Relaxed structures from a DFT study of these cases:
- an O vacancy near the interface of amorphous HfO2 on amorphous InGaZnO4
- an O vacancy with Mg in place of Hf beside it near the interface of amorphous HfO2 on amorphous InGaZnO4

They can include metastable forms and reference structures, such as a clean host or a free molecule. Learned potentials proposed many of the starting structures, and made any amorphous part.

A periodic cell (Ga20Hf39In20MgO159Zn20, charge -1, net moment 1 μB), relaxed in r2SCAN:
259
Lattice="11 0 0 0 11 0 0 0 26.3517" pbc="T T T"
O 7.884 1.064 0.06
O 6.049 8.404 0.114
In 1.722 9.321 0.236
O 4.37 5.714 0.445
O 5.187 0.092 0.465
Ga 0.857 4.343 0.718
O 3.432 8.271 0.674
In 9.549 2.153 0.907
O 10.367 5.604 0.885
Zn 5.229 2.033 0.999
O 0.2 7.97 1.12
O 7.623 9.792 1.533
Zn 6.964 7.488 1.595
O 7.17 5.42 1.69
In 4.84 9.569 1.816
O 0.734 10.3 1.846
In 1.874 1.045 1.906
In 9.686 9.562 1.859
O 0.732 2.84 1.981
O 1.83 5.366 1.989
Zn 7.263 0.61 2.064
O 3.647 2.156 2.193
Ga 8.984 5.515 2.231
In 3.633 6.6 2.22
O 8.773 7.459 2.299
O 6.617 2.427 2.355
Ga 0.64 6.772 2.469
O 9.215 3.667 2.645
O 9.255 0.86 2.655
O 5.354 7.753 2.791
O 3.193 10.448 2.822
Zn 2.943 3.775 2.898
Zn 6.193 4.211 2.932
O 1.974 7.83 3.121
O 5.835 10.864 3.387
O 4.495 4.876 3.464
O 10.447 5.935 3.639
Ga 1.607 9.619 3.572
Zn 4.221 0.938 3.711
In 0.089 3.847 3.795
Zn 8.144 2.448 3.859
O 10.319 9.293 3.92
O 1.213 0.624 4.093
O 7.645 5.998 4.522
In 9.113 7.605 4.52
In 10.183 0.373 4.603
O 1.979 4.001 4.579
In 5.773 7.207 4.772
Ga 6.826 10.39 4.835
O 3.654 6.815 4.928
O 6.749 3.288 5.006
O 7.288 8.665 4.976
O 8.156 0.688 5.223
O 10.178 2.639 5.197
O 3.724 1.74 5.382
O 2.063 9.435 5.419
In 3.631 4.808 5.556
Ga 7.246 4.82 5.883
In 2.013 0.618 6.089
Zn 5.411 2.164 6.063
Ga 2.979 8.004 6.111
O 5.944 0.091 6.307
O 5.622 5.611 6.316
O 9.903 7.507 6.471
O 10.957 10.72 6.493
O 4.749 8.459 6.682
Zn 0.374 8.778 6.802
Ga 10.619 3.051 6.951
Ga 7.719 0.968 7.09
O 0.052 4.766 7.442
O 8.324 4.891 7.373
O 1.805 7.408 7.375
Ga 4.859 10.131 7.457
O 0.994 1.921 7.585
O 3.256 4.478 7.567
Ga 9.739 6.101 7.603
O 6.456 2.25 7.68
Zn 5.53 6.962 7.738
O 3.115 10.687 7.687
O 9.181 2.153 7.761
O 8.44 10.563 8.034
Zn 1.724 5.596 8.119
In 10.382 0.357 8.43
O 7.164 7.283 8.695
O 0.568 9.489 8.843
In 7.777 3.464 8.906
O 5.731 10.412 9.016
Zn 2.02 2.246 9.155
O 4.449 6.437 9.238
Ga 4.171 4.519 9.258
O 10.183 6.68 9.346
In 7.532 9.208 9.293
Ga 2.348 9.973 9.252
Zn 5.484 1.369 9.455
O 3.93 2.66 9.54
O 6.06 4.487 9.955
O 3.614 8.882 9.988
O 2.362 5.353 10.11
Ga 10.866 8.321 10.132
O 2.15 0.457 10.253
O 7.167 1.934 10.257
O 10.123 0.894 10.377
In 6.26 6.602 10.546
Ga 3.098 7.116 10.544
O 8.883 3.965 10.633
O 9.242 9.055 10.618
Ga 9.553 5.667 10.784
O 1.357 2.718 10.937
O 1.373 7.855 11.092
O 6.423 8.761 11.088
Ga 4.858 9.824 11.121
O 5.024 0.645 11.299
In 8.381 0.736 11.393
Zn 0.661 0.671 11.568
In 3.38 1.838 11.574
Zn 6.819 3.385 11.638
O 8.112 6.441 11.647
Ga 1.621 4.375 11.67
O 10.933 5.223 11.877
O 4.488 6.729 11.867
O 3.42 3.901 12.183
In 8.571 8.5 12.592
O 0.416 9.976 12.572
In 9.806 3.357 12.726
O 4.137 9.407 12.785
O 7.877 2.194 12.919
Ga 4.383 5.222 12.897
O 6.131 4.54 13.048
Ga 1.038 8.28 13.02
O 8.016 10.541 13.007
O 10.726 1.542 13.207
O 2.617 1.017 13.325
O 10.324 7.559 13.279
Zn 7.62 5.887 13.531
O 2.041 6.675 13.537
Zn 5.428 8.275 13.5
O 1.071 3.905 13.576
Mg 0.248 5.806 13.883
O 7.143 7.706 13.858
Zn 10.386 10.678 13.973
Zn 3.163 10.298 14.161
Hf 1.425 2.162 14.448
Hf 7.47 0.92 14.617
O 4.37 5.484 14.739
O 1.822 8.822 14.817
O 5.695 2.252 15.065
Hf 5.845 4.213 15.313
O 7.664 4.982 15.252
Hf 2.979 7.002 15.329
O 4.67 8.158 15.354
O 9.027 10.831 15.368
O 0.714 0.309 15.534
O 8.519 2.326 15.677
O 10.406 5.821 15.708
O 6.132 10.816 15.726
O 2.914 2.577 15.814
O 0.119 2.792 15.962
O 3.417 10.7 16.066
Hf 9.346 4.226 16.226
O 1.982 5.435 16.183
Hf 4.539 1.263 16.498
Hf 10.047 1.13 16.561
Hf 1.297 9.691 16.726
Hf 5.799 9.039 16.753
O 7.473 8.017 16.957
O 10.753 8.202 17.092
O 2.358 7.851 17.188
O 5.654 4.399 17.28
Hf 1.878 3.457 17.434
Hf 0.6 6.356 17.378
O 10.956 4.343 17.713
O 10.498 10.581 17.826
O 8.388 4.728 17.876
O 5.887 1.5 18.021
O 5.064 7.427 17.956
Hf 9.042 8.758 18.136
O 3.553 2.371 18.223
Hf 6.718 6.179 18.213
O 9.381 2.003 18.283
O 2.267 10.289 18.35
O 5.109 9.941 18.52
O 7.971 10.425 18.538
O 1.115 2.041 18.649
O 2.185 5.121 18.715
Hf 3.514 8.528 19.03
Hf 5.273 3.259 19.125
O 8.121 7.238 19.247
Hf 9.853 3.789 19.324
O 10.6 6.171 19.316
Hf 9.667 0.421 19.637
Hf 2.56 0.897 19.645
Hf 6.306 0.26 19.717
O 5.816 5.344 19.73
O 1.664 7.822 19.759
O 9.985 9.004 19.968
O 6.867 2.552 20.159
O 4.573 1.291 20.348
Hf 1.369 5.803 20.386
O 8.602 4.802 20.49
O 0.516 0.215 20.611
O 2.988 9.962 20.631
O 4.255 7.626 20.682
O 9.695 2.21 20.755
O 4.226 3.823 20.794
O 0.379 4.071 20.776
O 8.099 0.181 20.912
Hf 9.266 6.694 20.915
Hf 0.794 9.169 21.063
O 2.282 2.025 21.38
O 5.986 9.927 21.443
Hf 4.653 5.732 21.598
Hf 7.548 3.577 21.751
O 0.131 7.069 21.793
Hf 0.387 2.244 21.866
O 7.93 7.834 21.886
O 2.54 5.947 22.006
Hf 4.178 9.239 22.249
Hf 4.137 2.342 22.308
O 6.498 5.223 22.29
Hf 7.889 9.793 22.389
O 2.08 8.712 22.627
O 10.068 9.587 22.569
O 4.04 0.242 22.839
O 8.931 5.594 22.843
O 6.174 2.441 22.877
O 5.085 7.392 23.105
O 8.732 2.879 23.249
O 4.138 4.294 23.213
O 0.611 0.816 23.453
O 0.411 3.395 23.531
Hf 1.52 6.982 23.456
Hf 7.236 6.731 23.565
O 8.506 0.13 24.014
O 7.237 8.78 24.117
O 3.256 2.13 24.3
Hf 9.689 4.417 24.34
Hf 10.391 10.427 24.375
O 3.961 9.278 24.518
O 6.116 0.322 24.569
Hf 7.325 1.992 24.566
O 0.084 6.024 24.6
O 2.939 6.346 24.714
Hf 4.12 0.253 24.867
O 5.882 5.842 24.895
O 0.598 8.636 24.889
Hf 1.198 2.068 25
Hf 3.985 4.353 25.178
O 8.48 6.372 25.245
Hf 4.571 7.422 25.318
O 8.217 3.624 25.584
O 5.552 3.077 25.74
Hf 7.256 10.031 25.79
O 10.792 0.81 25.924
O 10.727 3.343 25.928
Hf 10.143 7.279 25.865
O 9.289 9.26 25.905
O 2.246 3.693 26.015
O 2.377 0.386 26.115
Zn 6.813 4.804 26.253

A periodic cell (Ga20Hf39In20MgO159Zn20), relaxed in r2SCAN:
259
Lattice="11 0 0 0 11 0 0 0 26.3517" pbc="T T T"
O 7.905 1.091 0.045
O 6.053 8.427 0.118
In 1.713 9.351 0.253
O 4.371 5.722 0.418
O 5.199 0.12 0.461
Ga 0.858 4.354 0.718
O 3.429 8.293 0.655
In 9.578 2.146 0.911
O 10.377 5.619 0.87
Zn 5.226 2.058 0.993
O 0.184 7.982 1.152
O 7.635 9.821 1.532
Zn 6.928 7.471 1.599
O 7.168 5.428 1.651
In 4.864 9.588 1.808
In 1.885 1.082 1.903
In 9.68 9.533 1.894
O 0.735 10.316 1.881
O 0.705 2.842 1.968
O 1.814 5.368 2.026
Zn 7.267 0.634 2.078
O 3.649 2.216 2.215
Ga 8.985 5.526 2.189
In 3.618 6.611 2.161
O 8.728 7.448 2.331
O 6.601 2.448 2.357
Ga 0.641 6.802 2.519
O 9.214 3.694 2.613
O 9.236 0.91 2.694
O 5.305 7.76 2.803
O 3.224 10.515 2.775
Zn 6.177 4.235 2.887
Zn 2.998 3.834 2.974
O 2.003 7.853 3.136
O 5.845 10.877 3.401
O 4.533 4.965 3.493
Ga 1.704 9.663 3.559
Zn 4.252 0.993 3.713
O 10.431 5.948 3.655
Zn 8.176 2.464 3.848
In 0.079 3.857 3.778
O 10.214 9.268 3.961
O 1.211 0.632 4.101
O 7.531 5.937 4.548
In 10.185 0.339 4.614
O 1.962 3.967 4.624
In 9.012 7.57 4.552
In 5.652 7.067 4.763
Ga 6.792 10.314 4.85
O 7.156 8.566 5.007
O 6.791 3.177 5.059
O 3.557 6.718 5.075
O 10.123 2.658 5.167
O 8.164 0.561 5.265
O 3.733 1.789 5.41
O 2.237 9.521 5.368
In 3.521 4.727 5.745
Ga 7.18 4.746 5.904
In 2.035 0.601 6.09
Zn 5.462 2.072 6.077
Ga 2.92 8.022 6.147
O 5.913 0.013 6.33
O 5.513 5.435 6.411
O 9.773 7.503 6.533
O 10.994 10.691 6.516
O 4.675 8.371 6.806
Ga 10.571 3.097 6.91
Zn 0.228 8.774 6.883
Ga 7.78 0.893 7.093
O 0.024 4.801 7.447
O 8.291 4.847 7.362
O 1.688 7.496 7.378
O 0.969 1.951 7.519
Ga 4.832 10.068 7.49
O 6.496 2.136 7.718
Ga 9.667 6.085 7.669
O 9.211 2.113 7.753
O 3.063 4.44 7.825
Zn 5.419 6.841 7.804
O 3.118 10.716 7.758
O 8.516 10.552 8.111
Zn 1.619 5.76 8.26
In 10.456 0.43 8.466
Zn 2.179 2.801 8.709
O 7.106 7.2 8.682
In 7.765 3.418 8.888
O 0.538 9.55 8.903
O 5.751 10.305 9.04
In 7.54 9.116 9.211
Ga 2.326 10.035 9.301
Zn 5.615 1.277 9.439
O 4.021 2.529 9.387
O 4.445 6.293 9.404
O 10.206 6.747 9.397
Ga 4.31 4.402 9.546
O 3.568 8.89 10.043
O 6.191 4.377 10.053
O 9.278 4.038 10.153
O 2.008 5.795 10.214
Ga 10.81 8.393 10.169
O 7.303 1.876 10.305
O 2 0.443 10.374
O 10.148 0.945 10.488
O 1.388 3.059 10.554
In 6.282 6.506 10.582
Ga 3.046 7.234 10.741
O 9.186 9.169 10.652
Ga 9.645 5.686 10.866
O 6.44 8.704 11.089
Ga 4.893 9.814 11.139
O 5.008 0.644 11.248
O 1.216 8.056 11.298
In 3.29 1.832 11.35
In 10.444 2.885 11.396
In 8.356 0.538 11.488
O 3.653 4.089 11.485
O 8.138 6.407 11.53
Ga 1.71 4.59 11.612
Zn 0.706 0.292 11.773
Zn 6.706 3.118 11.79
O 4.49 6.744 11.994
O 10.847 5.018 12.116
In 8.232 8.331 12.434
O 4.208 9.37 12.797
Ga 4.378 5.104 12.855
O 0.305 9.952 12.945
O 10.911 1.738 13.006
O 7.776 1.979 12.958
O 5.965 4.24 13.118
O 8.037 10.381 13.131
O 2.709 1.002 13.187
Ga 0.837 8.197 13.206
O 1.776 3.846 13.385
O 1.895 6.649 13.543
Zn 5.361 8.078 13.54
O 9.946 7.923 13.734
O 7.1 7.636 13.99
Zn 9.869 9.976 14.135
Zn 3.222 10.294 14.111
Mg 0.658 5.272 14.243
Hf 1.469 2.082 14.329
Hf 7.422 0.953 14.674
O 4.305 5.482 14.684
O 1.859 8.779 14.84
Zn 8.596 6.974 15.062
O 5.746 2.266 15.161
Hf 5.891 4.272 15.239
Hf 2.975 7.025 15.315
O 7.664 5.091 15.397
O 4.662 8.156 15.412
O 0.751 0.347 15.539
O 8.934 10.818 15.541
O 10.243 5.833 15.634
O 8.532 2.331 15.678
O 6.041 10.783 15.713
O 2.915 2.539 15.791
O 0.126 2.886 15.764
O 1.816 5.431 16.012
O 3.331 10.715 16.007
Hf 9.277 4.151 16.277
Hf 10.121 1.134 16.504
Hf 4.527 1.247 16.489
Hf 5.924 8.993 16.72
Hf 1.381 9.749 16.68
O 7.687 7.975 16.751
O 10.792 8.183 17.04
O 2.413 7.776 17.191
O 5.622 4.383 17.279
Hf 1.869 3.418 17.364
Hf 0.638 6.368 17.419
O 10.95 4.335 17.645
O 10.541 10.577 17.811
O 5.216 7.409 17.937
O 5.88 1.476 18.009
O 8.388 4.644 17.961
Hf 9.113 8.759 18.132
O 9.433 2.023 18.227
O 3.54 2.365 18.213
Hf 6.741 6.064 18.23
O 2.342 10.265 18.328
O 1.111 1.984 18.523
O 5.16 9.903 18.459
O 7.98 10.376 18.509
O 2.166 5.154 18.609
Hf 3.58 8.509 19.003
Hf 5.266 3.228 19.097
O 8.151 7.222 19.175
Hf 9.901 3.808 19.326
O 10.63 6.127 19.298
Hf 9.699 0.452 19.582
Hf 2.573 0.882 19.621
Hf 6.327 0.245 19.694
O 1.698 7.801 19.711
O 5.879 5.279 19.761
O 10.028 8.914 19.961
O 6.875 2.517 20.13
O 4.575 1.275 20.32
Hf 1.42 5.79 20.373
O 8.671 4.808 20.534
O 0.535 0.191 20.559
O 4.289 7.597 20.646
O 3.02 9.94 20.603
O 9.74 2.208 20.713
O 0.461 4.046 20.739
O 4.216 3.824 20.773
O 8.141 0.168 20.864
Hf 9.289 6.738 20.9
Hf 0.838 9.15 21.031
O 2.286 2.002 21.351
O 6.001 9.945 21.419
Hf 4.679 5.724 21.613
Hf 7.527 3.576 21.706
O 0.182 7.051 21.751
O 7.92 7.858 21.844
Hf 0.403 2.236 21.866
O 2.568 5.95 21.998
Hf 4.201 9.251 22.241
Hf 4.142 2.34 22.292
O 6.528 5.229 22.303
Hf 7.912 9.81 22.369
O 2.101 8.716 22.608
O 10.083 9.576 22.557
O 4.054 0.249 22.827
O 6.178 2.434 22.854
O 8.98 5.69 22.854
O 5.093 7.411 23.085
O 8.746 2.912 23.184
O 4.159 4.295 23.2
O 0.625 0.82 23.443
Hf 1.538 6.988 23.449
O 0.427 3.404 23.511
Hf 7.268 6.759 23.56
O 8.531 0.158 23.988
O 7.258 8.804 24.103
O 3.259 2.139 24.282
Hf 9.706 4.436 24.305
Hf 10.405 10.427 24.364
Hf 7.353 2.001 24.534
O 3.984 9.297 24.5
O 6.134 0.336 24.563
O 0.109 6.035 24.596
O 2.96 6.356 24.694
Hf 4.137 0.268 24.864
O 5.9 5.879 24.879
O 0.623 8.646 24.892
Hf 1.206 2.079 24.996
Hf 3.986 4.361 25.168
O 8.492 6.407 25.254
Hf 4.585 7.443 25.297
O 8.216 3.651 25.514
O 5.552 3.096 25.728
Hf 7.278 10.05 25.791
O 10.814 0.809 25.916
O 10.727 3.354 25.91
Hf 10.164 7.289 25.86
O 9.304 9.274 25.897
O 2.248 3.706 26.013
O 2.392 0.409 26.119
Zn 6.823 4.811 26.215

A periodic cell (Ga20Hf39In20MgO159Zn20), relaxed in r2SCAN:
259
Lattice="11 0 0 0 11 0 0 0 26.3517" pbc="T T T"
O 7.865 1.037 0.028
O 6.073 8.395 0.099
In 1.734 9.308 0.251
O 5.179 0.084 0.449
O 4.418 5.699 0.449
Ga 0.905 4.34 0.72
O 3.458 8.266 0.672
In 9.509 2.181 0.863
O 10.404 5.611 0.919
Zn 5.249 2.025 0.979
O 0.214 7.981 1.118
O 7.637 9.792 1.522
Zn 6.993 7.515 1.605
O 7.201 5.44 1.689
In 4.85 9.581 1.821
In 1.902 1.059 1.916
In 9.709 9.59 1.853
O 0.758 10.313 1.851
O 0.801 2.87 2.002
O 1.864 5.383 1.986
Zn 7.279 0.614 2.053
O 3.686 2.17 2.195
In 3.654 6.607 2.208
O 6.649 2.453 2.32
Ga 9.006 5.533 2.261
O 8.805 7.482 2.304
Ga 0.66 6.78 2.468
O 9.27 0.876 2.618
O 9.245 3.68 2.639
O 5.369 7.769 2.785
O 3.214 10.46 2.837
Zn 2.975 3.78 2.931
Zn 6.176 4.231 2.881
O 1.991 7.846 3.127
O 5.861 10.89 3.385
O 4.512 4.921 3.484
Ga 1.619 9.634 3.579
Zn 4.243 0.954 3.716
O 10.47 5.956 3.655
Zn 8.151 2.485 3.83
In 0.124 3.873 3.79
O 10.342 9.336 3.924
O 1.237 0.664 4.082
O 7.657 6.042 4.5
In 9.131 7.649 4.518
In 10.206 0.427 4.583
O 2.01 4.028 4.608
In 5.784 7.232 4.763
Ga 6.853 10.426 4.837
O 6.775 3.312 5.004
O 3.67 6.867 4.981
O 7.297 8.697 4.984
O 8.182 0.733 5.205
O 10.209 2.68 5.195
O 3.748 1.773 5.383
O 2.074 9.488 5.436
In 3.628 4.862 5.605
Ga 7.266 4.86 5.851
Zn 5.441 2.205 6.046
In 2.023 0.679 6.08
Ga 3.002 8.072 6.15
O 5.994 0.147 6.315
O 5.636 5.633 6.324
O 9.928 7.589 6.465
O 10.976 10.812 6.492
O 4.763 8.537 6.716
Zn 0.39 8.873 6.777
Ga 10.628 3.141 6.938
Ga 7.77 1.046 7.07
O 8.355 4.955 7.327
O 0.096 4.851 7.399
O 1.823 7.528 7.433
Ga 4.901 10.211 7.473
O 1 2 7.602
O 3.247 4.577 7.644
Ga 9.77 6.168 7.581
O 9.202 2.226 7.748
O 6.47 2.298 7.688
Zn 5.563 7.019 7.717
O 3.17 10.819 7.702
O 8.495 10.678 8.066
Zn 1.718 5.721 8.17
In 10.425 0.487 8.449
O 7.218 7.336 8.628
O 0.626 9.662 8.848
In 7.734 3.572 8.873
O 5.785 10.486 9.035
Zn 2.12 2.42 9.065
In 7.589 9.247 9.225
Ga 4.198 4.623 9.327
O 4.538 6.536 9.279
O 10.337 6.771 9.294
Ga 2.406 10.114 9.254
Zn 5.564 1.463 9.456
O 3.984 2.74 9.538
O 6.093 4.525 10.031
O 3.656 9.01 10.009
Ga 10.927 8.421 10.056
O 9.229 4.068 10.201
O 2.436 5.536 10.168
O 2.138 0.605 10.265
O 7.26 2.053 10.291
O 10.173 1.067 10.469
In 6.345 6.649 10.525
O 9.309 9.174 10.533
Ga 3.185 7.256 10.582
Ga 9.654 5.773 10.737
O 1.445 3.031 10.833
O 1.405 7.973 11.076
O 6.51 8.84 11.067
Ga 4.957 9.918 11.105
O 5.06 0.748 11.289
In 8.312 0.697 11.419
O 8.183 6.511 11.446
In 10.463 2.986 11.507
In 3.404 1.943 11.561
Zn 0.801 0.405 11.657
Zn 6.723 3.314 11.811
Ga 1.825 4.652 11.802
O 10.927 5.117 11.871
O 4.604 6.811 11.931
O 3.605 4.003 12.065
In 8.547 8.39 12.433
O 0.314 9.908 12.643
O 4.239 9.488 12.769
Ga 4.581 5.255 12.909
O 7.611 1.998 12.956
Ga 0.968 8.208 12.991
O 8.203 10.443 12.999
O 10.68 1.615 13.083
O 2.49 1.025 13.203
O 6.183 4.438 13.27
O 10.284 7.487 13.26
O 1.994 6.571 13.372
O 1.265 3.906 13.542
Zn 5.438 8.234 13.488
Mg 0.154 5.67 13.833
O 7.194 7.777 13.862
Zn 10.112 10.71 13.866
Zn 3.138 10.315 14.056
Hf 1.302 2.168 14.4
Hf 7.302 0.955 14.645
O 4.223 5.431 14.741
O 1.813 8.744 14.728
O 5.582 2.218 15.128
O 9.688 5.517 15.096
Zn 8.234 6.799 15.063
Hf 2.901 6.982 15.224
O 4.66 8.092 15.329
O 0.558 0.247 15.447
Hf 5.711 4.222 15.373
O 8.84 10.838 15.405
O 8.353 2.356 15.709
O 5.942 10.745 15.691
O 2.775 2.545 15.818
O 0.004 2.736 15.954
O 7.249 5.288 16.018
O 3.195 10.707 15.962
O 1.692 5.623 16.109
Hf 9.232 4.1 16.331
Hf 9.943 1.042 16.53
Hf 4.428 1.203 16.499
Hf 1.351 9.73 16.626
O 7.683 8.05 16.69
Hf 5.872 8.926 16.683
O 10.793 8.064 17.073
O 2.506 7.885 17.16
O 5.295 4.162 17.343
Hf 1.759 3.414 17.422
O 10.906 4.484 17.576
Hf 0.905 6.514 17.749
O 10.482 10.51 17.799
O 5.245 7.32 17.911
O 5.784 1.382 18.004
O 8.389 4.483 18.097
Hf 9.08 8.677 18.112
O 3.397 2.205 18.22
Hf 6.752 5.906 18.152
O 9.37 1.953 18.261
O 2.229 10.29 18.307
O 5.109 9.836 18.431
O 7.969 10.323 18.54
O 2.202 5.039 18.73
O 0.968 2.166 18.752
Hf 3.611 8.462 18.989
Hf 5.146 3.113 19.136
O 8.16 7.085 19.098
Hf 9.97 3.758 19.338
O 10.673 5.982 19.439
Hf 9.65 0.406 19.599
Hf 2.503 0.837 19.644
O 1.666 7.637 19.592
Hf 6.295 0.192 19.699
O 5.899 5.095 19.735
O 10.02 8.752 19.958
O 6.8 2.368 20.116
O 4.5 1.207 20.33
Hf 1.447 5.636 20.543
O 0.487 0.096 20.562
O 8.734 4.705 20.615
O 4.276 7.496 20.617
O 2.987 9.833 20.558
O 9.695 2.151 20.746
O 4.104 3.777 20.802
O 8.11 0.115 20.884
O 0.464 3.967 20.889
Hf 9.296 6.667 20.913
Hf 0.817 9.052 21.004
O 2.244 1.898 21.41
O 5.969 9.88 21.394
Hf 7.5 3.464 21.646
Hf 4.704 5.647 21.613
O 0.221 6.996 21.785
O 7.882 7.8 21.804
Hf 0.361 2.133 21.903
O 2.612 5.938 22.102
Hf 4.182 9.177 22.235
Hf 4.102 2.273 22.317
O 6.558 5.154 22.287
Hf 7.896 9.742 22.364
O 10.068 9.517 22.544
O 2.085 8.685 22.586
O 4.034 0.163 22.819
O 6.141 2.355 22.829
O 9.021 5.729 22.898
O 5.104 7.355 23.073
O 8.668 2.921 23.213
O 4.182 4.239 23.227
O 0.632 0.745 23.469
O 0.378 3.316 23.545
Hf 7.272 6.705 23.545
Hf 1.54 6.991 23.525
O 8.516 0.103 23.978
O 7.277 8.736 24.097
O 3.245 2.055 24.273
Hf 9.704 4.39 24.319
Hf 10.385 10.382 24.361
O 6.115 0.272 24.544
Hf 7.283 1.981 24.549
O 3.956 9.223 24.497
O 0.111 5.989 24.633
O 2.965 6.327 24.749
Hf 4.117 0.2 24.856
O 5.906 5.816 24.873
O 0.623 8.6 24.886
Hf 1.203 2.03 25.022
Hf 4.033 4.339 25.194
O 8.473 6.316 25.301
Hf 4.606 7.401 25.322
O 8.262 3.568 25.602
O 5.583 3.026 25.687
Hf 7.277 10.013 25.776
O 10.767 0.796 25.907
O 10.761 3.353 25.942
Hf 10.149 7.244 25.886
O 9.303 9.232 25.894
O 2.287 3.658 26.008
O 2.379 0.363 26.115
Zn 6.939 4.871 26.223
